Relaxed structures: amorphous Ge2Sc2O7 on GaN

The learned potential PET-MAD made the insulator by melting and quenching. DFT then relaxed each cell, the stacks only partly.

A periodic stack with two interfaces, and hydrogen caps where the channel is cut (Ga120Ge22H18N120O86Sc22), relaxed in r2SCAN:
388
Lattice="9.5674 5.5237 0 -9.5674 5.5237 0 0 0 47.6319" pbc="T T T"
Ga 0.029 5.496 0.033
Ga 3.222 5.462 -0.003
Ga 4.794 8.266 0.014
Ga -0.023 11.009 0.017
Ga -1.599 2.685 0.076
Ga -3.192 5.469 0.1
Ga 6.363 5.467 0.095
Ga -1.565 8.228 0.057
N 1.613 4.511 0.54
N -6.367 7.341 0.579
N -3.185 7.343 0.616
N 0.05 7.343 0.638
N 3.209 7.299 0.646
N 1.614 10.107 0.559
N -0.002 1.777 0.68
N 4.775 4.544 0.675
N -4.801 4.57 0.69
N -1.556 4.56 0.673
N 6.362 7.314 0.664
N -1.591 10.068 0.691
Ga 1.601 4.581 2.547
Ga -6.378 7.363 2.542
Ga 0.006 1.836 2.601
Ga -7.965 4.604 2.552
Ga -4.795 4.6 2.605
Ga -1.587 4.597 2.608
Ga 4.779 4.591 2.604
Ga -3.196 7.369 2.585
Ga 0.011 7.365 2.594
Ga 3.193 7.356 2.588
Ga 6.373 7.362 2.607
Ga -1.591 10.123 2.617
N 0 0 3.237
N -4.784 2.762 3.237
N -1.595 2.762 3.237
N 1.595 2.762 3.237
N 4.784 2.762 3.237
N -6.378 5.524 3.237
N -3.189 5.524 3.237
N 0 5.524 3.237
N 3.189 5.524 3.237
N 6.378 5.524 3.237
N -1.595 8.286 3.237
N 1.595 8.286 3.237
Ga 0 0 5.194
Ga -4.784 2.762 5.194
Ga -1.595 2.762 5.194
Ga 1.595 2.762 5.194
Ga 4.784 2.762 5.194
Ga -6.378 5.524 5.194
Ga -3.189 5.524 5.194
Ga 0 5.524 5.194
Ga 3.189 5.524 5.194
Ga 6.378 5.524 5.194
Ga -1.595 8.286 5.194
Ga 1.595 8.286 5.194
N -3.189 1.841 5.835
N 0 1.841 5.835
N 3.189 1.841 5.835
N -7.973 4.603 5.835
N -4.784 4.603 5.835
N -1.595 4.603 5.835
N 1.595 4.603 5.835
N 4.784 4.603 5.835
N 7.973 4.603 5.835
N -3.189 7.365 5.835
N 0 7.365 5.835
N 3.189 7.365 5.835
Ga -3.189 1.841 7.792
Ga 0 1.841 7.792
Ga 3.189 1.841 7.792
Ga -7.973 4.603 7.792
Ga -4.784 4.603 7.792
Ga -1.595 4.603 7.792
Ga 1.595 4.603 7.792
Ga 4.784 4.603 7.792
Ga 7.973 4.603 7.792
Ga -3.189 7.365 7.792
Ga 0 7.365 7.792
Ga 3.189 7.365 7.792
N 0 0 8.432
N -4.784 2.762 8.432
N -1.595 2.762 8.432
N 1.595 2.762 8.432
N 4.784 2.762 8.432
N -6.378 5.524 8.432
N -3.189 5.524 8.432
N 0 5.524 8.432
N 3.189 5.524 8.432
N 6.378 5.524 8.432
N -1.595 8.286 8.432
N 1.595 8.286 8.432
Ga 0 0 10.389
Ga -4.784 2.762 10.389
Ga -1.595 2.762 10.389
Ga 1.595 2.762 10.389
Ga 4.784 2.762 10.389
Ga -6.378 5.524 10.389
Ga -3.189 5.524 10.389
Ga 0 5.524 10.389
Ga 3.189 5.524 10.389
Ga 6.378 5.524 10.389
Ga -1.595 8.286 10.389
Ga 1.595 8.286 10.389
N -3.189 1.841 11.029
N 0 1.841 11.029
N 3.189 1.841 11.029
N -7.973 4.603 11.029
N -4.784 4.603 11.029
N -1.595 4.603 11.029
N 1.595 4.603 11.029
N 4.784 4.603 11.029
N 7.973 4.603 11.029
N -3.189 7.365 11.029
N 0 7.365 11.029
N 3.189 7.365 11.029
H -3.189 1.841 12.049
H 0 1.841 12.049
H 3.189 1.841 12.049
H -7.973 4.603 12.049
H -1.595 4.603 12.049
H 4.784 4.603 12.049
H -3.189 7.365 12.049
H 0 7.365 12.049
H 3.189 7.365 12.049
H -3.189 1.841 16.009
H 0 1.841 16.009
H 3.189 1.841 16.009
H -7.973 4.603 16.009
H -1.595 4.603 16.009
H 4.784 4.603 16.009
H -3.189 7.365 16.009
H 0 7.365 16.009
H 3.189 7.365 16.009
N -3.189 1.841 17.029
N 0 1.841 17.029
N 3.189 1.841 17.029
N -7.973 4.603 17.029
N -4.784 4.603 17.029
N -1.595 4.603 17.029
N 1.595 4.603 17.029
N 4.784 4.603 17.029
N 7.973 4.603 17.029
N -3.189 7.365 17.029
N 0 7.365 17.029
N 3.189 7.365 17.029
Ga 0 0 17.669
Ga -4.784 2.762 17.669
Ga -1.595 2.762 17.669
Ga 1.595 2.762 17.669
Ga 4.784 2.762 17.669
Ga -6.378 5.524 17.669
Ga -3.189 5.524 17.669
Ga 0 5.524 17.669
Ga 3.189 5.524 17.669
Ga 6.378 5.524 17.669
Ga -1.595 8.286 17.669
Ga 1.595 8.286 17.669
N 0 0 19.626
N -4.784 2.762 19.626
N -1.595 2.762 19.626
N 1.595 2.762 19.626
N 4.784 2.762 19.626
N -6.378 5.524 19.626
N -3.189 5.524 19.626
N 0 5.524 19.626
N 3.189 5.524 19.626
N 6.378 5.524 19.626
N -1.595 8.286 19.626
N 1.595 8.286 19.626
Ga -3.189 1.841 20.266
Ga 0 1.841 20.266
Ga 3.189 1.841 20.266
Ga -7.973 4.603 20.266
Ga -4.784 4.603 20.266
Ga -1.595 4.603 20.266
Ga 1.595 4.603 20.266
Ga 4.784 4.603 20.266
Ga 7.973 4.603 20.266
Ga -3.189 7.365 20.266
Ga 0 7.365 20.266
Ga 3.189 7.365 20.266
N -3.189 1.841 22.223
N 0 1.841 22.223
N 3.189 1.841 22.223
N -7.973 4.603 22.223
N -4.784 4.603 22.223
N -1.595 4.603 22.223
N 1.595 4.603 22.223
N 4.784 4.603 22.223
N 7.973 4.603 22.223
N -3.189 7.365 22.223
N 0 7.365 22.223
N 3.189 7.365 22.223
Ga 0 0 22.863
Ga -4.784 2.762 22.863
Ga -1.595 2.762 22.863
Ga 1.595 2.762 22.863
Ga 4.784 2.762 22.863
Ga -6.378 5.524 22.863
Ga -3.189 5.524 22.863
Ga 0 5.524 22.863
Ga 3.189 5.524 22.863
Ga 6.378 5.524 22.863
Ga -1.595 8.286 22.863
Ga 1.595 8.286 22.863
N 0 0 24.82
N -4.784 2.762 24.82
N -1.595 2.762 24.82
N 1.595 2.762 24.82
N 4.784 2.762 24.82
N -6.378 5.524 24.82
N -3.189 5.524 24.82
N 0 5.524 24.82
N 3.189 5.524 24.82
N 6.378 5.524 24.82
N -1.595 8.286 24.82
N 1.595 8.286 24.82
Ga 4.778 4.6 25.436
Ga 7.974 4.615 25.423
Ga 0.007 7.378 25.441
Ga 6.378 7.363 25.444
Ga -0.001 1.854 25.456
Ga 3.173 1.854 25.517
Ga -7.96 4.609 25.464
Ga -4.779 4.618 25.475
Ga -1.592 4.605 25.499
Ga 1.58 4.613 25.492
Ga -3.185 7.371 25.472
Ga 3.18 7.357 25.481
N 7.981 4.687 27.335
N -0.031 1.911 27.389
N 4.759 4.6 27.355
N -7.916 4.665 27.408
N -4.754 4.669 27.431
N 1.516 4.688 27.44
N -3.165 7.414 27.437
N 6.346 7.363 27.383
N 0.022 7.471 27.359
N 3.123 1.925 27.537
N -1.599 4.613 27.509
N 3.166 7.357 27.462
Ga 0.02 0.084 27.962
Ga -4.792 2.796 27.995
Ga 6.351 5.513 27.972
Ga -1.553 8.382 27.987
Ga -1.654 2.727 28.05
Ga 4.768 2.813 28.067
Ga 3.177 5.487 28.078
Ga -6.35 5.585 28.131
Ga -3.156 5.579 28.105
Ga -0.043 5.661 28.122
Ga 1.607 8.35 28.054
Ga 1.476 2.883 28.176
O 3.117 4.669 29.724
O 0.218 0.17 29.781
O 6.039 5.307 29.786
O -0.388 6.488 29.753
O 4.784 8.264 29.792
O -1.468 9.032 29.782
O -1.933 2.384 29.944
O 0.802 3.166 29.901
O -4.396 8.12 29.932
O 1.581 8.687 29.935
O -5.913 5.594 29.961
O -3.047 5.827 30.051
Ge 0.137 9.643 30.494
Ge -4.605 6.462 30.75
Ge 6.408 3.855 30.809
Ge -0.595 3.033 30.871
Ge -1.477 6.414 31.109
Sc 5.899 7.221 31.13
Sc 3.414 8.645 31.243
Ge 3.299 5.002 31.409
O -1.166 4.616 31.495
O 3.845 6.648 31.578
O -2.452 7.959 31.774
O 4.734 3.967 32.025
O 6.778 5.374 32.116
O 0.038 9.6 32.17
O -4.319 3.192 32.317
O 1.905 4.674 32.367
O -4.606 6.213 32.428
O -0.581 2.581 32.594
O -0.542 6.646 32.68
O -6.751 4.191 32.84
Sc 0.158 4.798 33.104
Ge 5.729 4.723 33.397
O 1.347 1.011 33.585
Sc -0.979 8.527 33.556
Sc -4.837 4.644 33.663
Ge -7.861 4.859 34.033
Ge 0.038 1.964 34.16
O 4.475 5.624 34.15
O -2.736 9.408 34.4
O 0.448 9.467 34.703
O 0.419 3.586 34.804
O -1.202 1.325 35.23
O -6.504 5.125 35.211
O -3.727 4.833 35.268
O -1.165 7.71 35.361
Ge 4.072 5.518 35.871
O 2.968 4.154 36.273
O 3.571 7.091 36.251
O -3.631 7.493 36.484
Sc -2.383 9.145 36.544
O 0.996 0.711 36.579
O -1.402 5.457 36.6
Ge -3.171 5.784 36.567
Sc 1.017 4.233 36.691
O 5.445 4.834 36.701
Ge -0.445 6.944 36.733
Ge -0.672 1.046 36.93
Ge -6.98 5.514 36.915
O 1.138 6.255 36.881
Sc 4.438 2.998 37.594
O -6.135 6.846 37.6
O -0.532 2.672 37.667
O 7.891 5.436 37.747
O 2.475 9.558 37.78
O -0.884 8.182 37.863
Sc 2.816 7.663 37.963
O -3.639 5.367 38.247
O -3.313 9.053 38.574
O 1.376 3.934 38.73
O 4.725 7.274 38.701
O 3.956 4.548 38.983
Sc 5.805 5.428 39.09
O -0.956 4.988 39.153
Ge -0.279 3.386 39.306
Ge -2.558 5.54 39.603
O 2.022 6.653 39.737
Sc -1.577 8.886 39.655
Ge 2.463 4.941 39.779
O -2.631 2.647 40.136
Ge 5.225 7.967 40.239
O -2.217 7.137 40.344
O -5.568 3.651 40.635
O 0.107 8.931 40.707
O -0.133 2.727 40.858
O 7.09 4.833 40.927
O 5.13 6.404 41.127
O -2.988 4.925 41.162
O 2.421 4.357 41.357
Sc 1.002 7.286 41.583
O -0.191 5.584 41.916
Sc -1.764 3.34 41.976
Ge -6.043 4.057 42.283
Sc -1.928 6.393 42.294
Ge 6.376 5.725 42.35
Sc 0.024 9.944 42.432
O 1.883 9.029 42.537
O -2.273 1.614 42.911
Sc 1.354 4.46 42.947
O -5.68 5.581 43.066
O -0.536 7.919 43.052
O -5.125 2.994 43.339
O 0.919 0.554 43.375
O 7.762 4.695 43.507
O -2.579 4.901 43.51
O 5.025 5.22 43.492
O 1.817 6.43 43.502
O -0.29 3.422 43.616
O 2.924 3.351 43.864
Sc -6.958 6.795 44.324
Sc -0.405 1.596 44.51
Sc 3.473 7.256 44.634
Ge 4.242 4.174 44.718
Sc -4.562 4.575 44.718
Sc 0.352 7.291 44.752
Sc -1.475 4.414 45.069
Ge -1.813 9.955 45.234
O 1.318 2.04 45.739
O 4.77 2.807 45.684
O -6.094 5.546 45.707
O 3.494 5.458 45.743
O -4.881 2.837 45.834
O 9.114 5.409 45.819
O -0.07 5.638 45.798
O 1.862 8.043 45.754
O -1.355 8.334 45.789
O -1.57 2.623 45.887
O 6.313 5.096 45.914
O -3.132 5.236 45.948
Ga 1.558 2.62 47.487
Ga -6.334 5.505 47.536
Ga -4.772 8.263 47.555
Ga 1.667 8.254 47.597

A periodic stack with two interfaces, and hydrogen caps where the channel is cut (Ga120Ge22H18N120O86Sc22), relaxed in r2SCAN:
388
Lattice="9.5674 5.5237 0 -9.5674 5.5237 0 0 0 48.456" pbc="T T T"
Ga -1.602 2.761 0.027
Ga 4.789 2.842 -0.002
Ga 3.244 5.522 0.027
Ga -3.167 5.532 0.095
Ga -4.779 2.774 0.17
N 0.006 1.855 0.6
N 3.205 1.894 0.626
N -7.926 4.623 0.612
N 1.649 4.608 0.639
N 0.042 7.325 0.638
N -3.184 7.39 0.599
N -1.556 10.113 0.596
N -4.772 4.636 0.69
N -1.569 4.6 0.653
N 4.837 4.636 0.68
N 6.393 7.346 0.669
N 3.199 7.362 0.671
Ga 0.004 1.842 2.567
Ga 3.189 1.852 2.571
Ga -7.966 4.607 2.567
Ga -4.789 4.616 2.622
Ga -1.586 4.602 2.6
Ga 1.601 4.602 2.582
Ga 4.792 4.609 2.606
Ga -3.189 7.376 2.577
Ga 0.007 7.357 2.576
Ga 3.181 7.361 2.609
Ga 6.385 7.355 2.61
Ga -1.588 10.125 2.561
N 0 0 3.237
N -4.784 2.762 3.237
N -1.595 2.762 3.237
N 1.595 2.762 3.237
N 4.784 2.762 3.237
N -6.378 5.524 3.237
N -3.189 5.524 3.237
N 0 5.524 3.237
N 3.189 5.524 3.237
N 6.378 5.524 3.237
N -1.595 8.286 3.237
N 1.595 8.286 3.237
Ga 0 0 5.194
Ga -4.784 2.762 5.194
Ga -1.595 2.762 5.194
Ga 1.595 2.762 5.194
Ga 4.784 2.762 5.194
Ga -6.378 5.524 5.194
Ga -3.189 5.524 5.194
Ga 0 5.524 5.194
Ga 3.189 5.524 5.194
Ga 6.378 5.524 5.194
Ga -1.595 8.286 5.194
Ga 1.595 8.286 5.194
N -3.189 1.841 5.834
N 0 1.841 5.834
N 3.189 1.841 5.834
N -7.973 4.603 5.834
N -4.784 4.603 5.834
N -1.595 4.603 5.834
N 1.595 4.603 5.834
N 4.784 4.603 5.834
N 7.973 4.603 5.834
N -3.189 7.365 5.834
N 0 7.365 5.834
N 3.189 7.365 5.834
Ga -3.189 1.841 7.791
Ga 0 1.841 7.791
Ga 3.189 1.841 7.791
Ga -7.973 4.603 7.791
Ga -4.784 4.603 7.791
Ga -1.595 4.603 7.791
Ga 1.595 4.603 7.791
Ga 4.784 4.603 7.791
Ga 7.973 4.603 7.791
Ga -3.189 7.365 7.791
Ga 0 7.365 7.791
Ga 3.189 7.365 7.791
N 0 0 8.432
N -4.784 2.762 8.432
N -1.595 2.762 8.432
N 1.595 2.762 8.432
N 4.784 2.762 8.432
N -6.378 5.524 8.432
N -3.189 5.524 8.432
N 0 5.524 8.432
N 3.189 5.524 8.432
N 6.378 5.524 8.432
N -1.595 8.286 8.432
N 1.595 8.286 8.432
Ga 0 0 10.389
Ga -4.784 2.762 10.389
Ga -1.595 2.762 10.389
Ga 1.595 2.762 10.389
Ga 4.784 2.762 10.389
Ga -6.378 5.524 10.389
Ga -3.189 5.524 10.389
Ga 0 5.524 10.389
Ga 3.189 5.524 10.389
Ga 6.378 5.524 10.389
Ga -1.595 8.286 10.389
Ga 1.595 8.286 10.389
N -3.189 1.841 11.029
N 0 1.841 11.029
N 3.189 1.841 11.029
N -7.973 4.603 11.029
N -4.784 4.603 11.029
N -1.595 4.603 11.029
N 1.595 4.603 11.029
N 4.784 4.603 11.029
N 7.973 4.603 11.029
N -3.189 7.365 11.029
N 0 7.365 11.029
N 3.189 7.365 11.029
H -3.189 1.841 12.049
H 0 1.841 12.049
H 3.189 1.841 12.049
H -7.973 4.603 12.049
H -1.595 4.603 12.049
H 4.784 4.603 12.049
H -3.189 7.365 12.049
H 0 7.365 12.049
H 3.189 7.365 12.049
H -3.189 1.841 16.009
H 0 1.841 16.009
H 3.189 1.841 16.009
H -7.973 4.603 16.009
H -1.595 4.603 16.009
H 4.784 4.603 16.009
H -3.189 7.365 16.009
H 0 7.365 16.009
H 3.189 7.365 16.009
N -3.189 1.841 17.029
N 0 1.841 17.029
N 3.189 1.841 17.029
N -7.973 4.603 17.029
N -4.784 4.603 17.029
N -1.595 4.603 17.029
N 1.595 4.603 17.029
N 4.784 4.603 17.029
N 7.973 4.603 17.029
N -3.189 7.365 17.029
N 0 7.365 17.029
N 3.189 7.365 17.029
Ga 0 0 17.669
Ga -4.784 2.762 17.669
Ga -1.595 2.762 17.669
Ga 1.595 2.762 17.669
Ga 4.784 2.762 17.669
Ga -6.378 5.524 17.669
Ga -3.189 5.524 17.669
Ga 0 5.524 17.669
Ga 3.189 5.524 17.669
Ga 6.378 5.524 17.669
Ga -1.595 8.286 17.669
Ga 1.595 8.286 17.669
N 0 0 19.626
N -4.784 2.762 19.626
N -1.595 2.762 19.626
N 1.595 2.762 19.626
N 4.784 2.762 19.626
N -6.378 5.524 19.626
N -3.189 5.524 19.626
N 0 5.524 19.626
N 3.189 5.524 19.626
N 6.378 5.524 19.626
N -1.595 8.286 19.626
N 1.595 8.286 19.626
Ga -3.189 1.841 20.266
Ga 0 1.841 20.266
Ga 3.189 1.841 20.266
Ga -7.973 4.603 20.266
Ga -4.784 4.603 20.266
Ga -1.595 4.603 20.266
Ga 1.595 4.603 20.266
Ga 4.784 4.603 20.266
Ga 7.973 4.603 20.266
Ga -3.189 7.365 20.266
Ga 0 7.365 20.266
Ga 3.189 7.365 20.266
N -3.189 1.841 22.223
N 0 1.841 22.223
N 3.189 1.841 22.223
N -7.973 4.603 22.223
N -4.784 4.603 22.223
N -1.595 4.603 22.223
N 1.595 4.603 22.223
N 4.784 4.603 22.223
N 7.973 4.603 22.223
N -3.189 7.365 22.223
N 0 7.365 22.223
N 3.189 7.365 22.223
Ga 0 0 22.863
Ga -4.784 2.762 22.863
Ga -1.595 2.762 22.863
Ga 1.595 2.762 22.863
Ga 4.784 2.762 22.863
Ga -6.378 5.524 22.863
Ga -3.189 5.524 22.863
Ga 0 5.524 22.863
Ga 3.189 5.524 22.863
Ga 6.378 5.524 22.863
Ga -1.595 8.286 22.863
Ga 1.595 8.286 22.863
N 0 0 24.82
N -4.784 2.762 24.82
N -1.595 2.762 24.82
N 1.595 2.762 24.82
N 4.784 2.762 24.82
N -6.378 5.524 24.82
N -3.189 5.524 24.82
N 0 5.524 24.82
N 3.189 5.524 24.82
N 6.378 5.524 24.82
N -1.595 8.286 24.82
N 1.595 8.286 24.82
Ga 3.18 1.847 25.433
Ga -4.783 4.602 25.448
Ga -1.601 10.12 25.435
Ga -0.006 1.844 25.467
Ga -1.593 4.6 25.463
Ga 1.599 4.6 25.509
Ga 4.769 4.605 25.475
Ga -3.188 7.368 25.477
Ga -0.004 7.37 25.462
Ga 3.193 7.359 25.481
Ga 6.383 7.361 25.467
Ga 1.583 10.13 25.469
N 3.139 1.846 27.349
N -0.043 1.829 27.421
N -4.804 4.607 27.377
N -1.601 4.596 27.403
N 4.718 4.595 27.417
N 6.384 7.333 27.42
N -0.01 7.389 27.418
N -1.643 10.091 27.352
N 1.537 10.14 27.45
N 1.576 4.581 27.499
N -3.197 7.377 27.462
N 3.189 7.365 27.451
Ga 4.725 2.74 28.013
Ga -4.769 2.764 28.045
Ga -6.389 5.544 27.964
Ga -3.207 5.524 28.044
Ga 6.341 5.48 28.011
Ga 9.456 5.511 28.042
Ga 1.607 8.294 28.017
Ga 1.553 2.71 28.08
Ga -1.609 2.76 28.066
Ga -0.03 5.528 28.056
Ga -1.609 8.308 28.067
Ga 3.164 5.53 28.192
O 4.398 2.6 29.825
O 6.242 4.961 29.781
O 8.832 5.615 29.797
O -6.456 5.706 29.789
O 1.419 2.252 29.915
O -4.509 2.858 29.851
O -3.122 5.383 29.851
O -0.012 5.851 29.865
O -1.641 2.901 29.971
O 3.273 5.627 30.023
O 1.579 8.292 29.956
O -1.277 8.48 30.011
Ge -3.149 3.771 30.485
Ge 0.067 7.439 30.508
Ge 3.005 1.844 30.736
Sc 4.665 4.342 31.05
Ge 7.583 4.804 30.97
Sc -0.284 1.606 31.13
Sc -7.279 4.528 31.176
Sc 2.921 6.83 31.688
O 3.087 3.301 31.812
O 0.59 10.599 31.911
O 7.669 6.251 32.035
O 6.548 3.794 32.06
O 4.658 6.029 32.147
O 3.525 8.727 32.101
O -3.249 3.907 32.219
O -6.743 6.333 32.218
O 0.686 7.239 32.164
O 0.167 2.102 33.041
O -0.7 5.033 33.055
Ge -4.641 3.431 33.166
Ge -0.24 6.618 33.624
Sc 3.001 2.741 33.766
Sc -8.421 5.681 33.755
Ge -0.052 3.654 34.043
O 4.354 4.159 33.975
Ge 4.618 5.942 33.954
O 3.02 6.716 33.962
O 5.555 7.583 34.038
O -1.28 8.059 33.989
Sc -3.32 8.851 34.099
Sc -1.976 1.365 34.167
O -5.278 4.455 34.373
O -4.469 7.241 34.36
O 1.243 9.258 34.446
O 1.573 3.842 34.521
O 6.189 5.403 34.788
O 8.901 5.406 34.751
O -1.385 3.064 34.944
O -6.985 6.549 34.956
O 0.54 6.388 35.104
Ge -5.335 5.981 35.21
Ge -0.431 9.227 35.206
Sc 1.981 7.628 35.55
O -2.325 9.155 36.104
O 0.154 8.563 36.707
Ge 6.435 5.07 36.8
O -5.004 5.597 36.843
O 7.058 6.721 36.798
O 3.104 7.203 37.032
O 4.724 4.901 37.118
O -2.498 6.593 37.64
O -2.814 3.805 37.663
Ge -3.644 5.356 37.948
Sc -1.443 8.16 37.929
Ge 3.882 6.131 38.103
Ge -2.911 2.195 38.222
O 7.114 4.534 38.56
O 5.168 7.043 38.907
O 2.805 5.363 39.208
O -1.839 1.635 39.522
O -4.395 5.249 39.466
O -0.6 7.946 39.657
Ge 7.222 5.552 40.055
Ge 2.368 4.891 40.84
O -1.027 10.417 41.112
O 2.669 3.234 41.223
Ge -0.525 8.698 41.157
Sc -4.597 4.958 41.325
O 5.991 5.465 41.293
O 0.842 5.519 41.399
O -3.992 3.068 41.849
O -6.464 4.809 41.921
O 0.95 8.458 42.031
O -2.595 5.308 42.078
O 3.356 5.666 42.142
O -4.538 7.189 42.074
O -1.913 8.275 42.236
Ge -2.942 6.896 42.687
Sc 4.901 6.914 42.664
Sc 3.696 3.088 42.874
Sc -2.349 3.435 43.039
Sc 7.044 4.742 43.002
Ge 2.187 9.378 42.96
Sc 1.437 6.225 43.139
O 7.065 6.821 43.483
O 2.947 7.897 43.619
O 5.307 3.98 44.064
O 1.734 4.531 44.252
O -6.259 7.282 44.329
O -3.802 3.741 44.391
O -1.067 4.389 44.449
O -8.03 4.657 44.357
O -2.991 6.826 44.428
O 0.131 7.234 44.4
O -1.255 10.15 44.437
O 4.692 6.36 44.643
O 0.13 2.052 44.654
Sc -1.449 0.9 45.289
Ge 0.5 3.768 45.278
Sc -1.246 6.263 45.432
Sc -7.808 6.478 45.389
Sc -4.749 6.958 45.527
Sc 0.103 9.016 45.466
Sc 3.377 7.505 45.641
Ge 4.975 4.871 45.664
Ge -3.326 3.707 46.024
O 6.45 5.478 46.541
O -1.984 2.691 46.61
O 1.509 2.794 46.558
O 4.872 3.167 46.586
O 0.022 5.094 46.61
O -9.458 5.5 46.561
O -6.162 5.936 46.617
O -1.271 7.971 46.627
O 1.757 8.259 46.619
O -3.161 5.381 46.654
O 3.571 5.633 46.661
O -4.777 2.977 46.77
Ga 1.61 2.797 48.388
Ga -9.525 5.526 48.407
Ga 0.06 5.48 48.42
Ga 6.415 5.517 48.42
Ga -6.333 5.57 48.415
Ga -1.542 8.256 48.406
Ga 1.618 8.285 48.444
